Relaxed surfaces of Nb9C6S6Na (P-31m)

Miller indices refer to the conventional cell with roughly a = 5.6 Å, c = 12.6 Å. A slab's termination, or an adsorbate's site, needn't be the most stable one. Unless it was free, the lattice is the bulk crystal's, which may come from another functional.

A (0001) slab (12 C, 2 Na, 18 Nb and 12 S atoms), relaxed in r2SCAN:
44
Lattice="5.5456 0 0 0 9.6052 0 0 0 27.643" pbc="T T F"
Na 0.005 0 7.724
S 3.668 0 9.603
S 0.931 1.629 9.61
S 3.701 3.208 9.599
S 0.927 4.803 9.603
S 3.701 6.397 9.599
S 0.931 7.976 9.61
Nb 1.84 0 11.265
Nb 4.614 1.61 11.262
Nb 1.857 3.216 11.259
Nb 4.621 4.803 11.255
Nb 1.857 6.39 11.259
Nb 4.614 7.995 11.262
C 3.686 0 12.531
C 0.921 1.601 12.535
C 3.701 3.2 12.542
C 0.932 4.803 12.545
C 3.701 6.405 12.542
C 0.921 8.005 12.535
Nb 5.527 0 13.816
Nb 2.763 1.601 13.824
Nb 0.01 3.202 13.819
Nb 2.792 4.803 13.827
Nb 0.01 6.403 13.819
Nb 2.763 8.005 13.824
C 1.84 0 15.098
C 4.617 1.603 15.101
C 1.852 3.202 15.108
C 4.632 4.803 15.113
C 1.852 6.403 15.108
C 4.617 8.003 15.101
Nb 3.697 0 16.388
Nb 0.916 1.587 16.384
Nb 3.704 3.192 16.381
Nb 0.933 4.803 16.378
Nb 3.704 6.413 16.381
Nb 0.916 8.018 16.384
S 1.845 0 18.04
S 4.618 1.594 18.044
S 1.842 3.173 18.033
S 4.651 4.803 18.041
S 1.842 6.432 18.033
S 4.618 8.011 18.044
Na 2.768 4.803 19.919

A (0001) slab (6 C, 1 Na, 9 Nb and 6 S atoms), relaxed in r2SCAN with the first 9 atoms held:
22
Lattice="5.5456 0 0 -2.7728 4.8026 0 0 0 25.4495" pbc="T T F"
Nb 0 0 11.628
Nb 2.773 1.601 11.628
Nb 0 3.202 11.628
C 1.85 0 12.912
C -0.925 1.602 12.912
C 1.848 3.2 12.912
Nb 3.699 0 14.189
Nb 0.923 1.599 14.189
Nb -1.85 3.204 14.189
S 3.697 0 7.42
S 0.924 1.601 7.42
S -1.848 3.201 7.42
Nb 1.848 0 9.071
Nb -0.924 1.601 9.071
Nb 1.849 3.202 9.071
C 3.698 0 10.357
C 0.924 1.6 10.357
C -1.849 3.202 10.357
S 1.88 0 15.846
S -0.94 1.628 15.846
S 1.833 3.174 15.846
Na 0 0 17.648
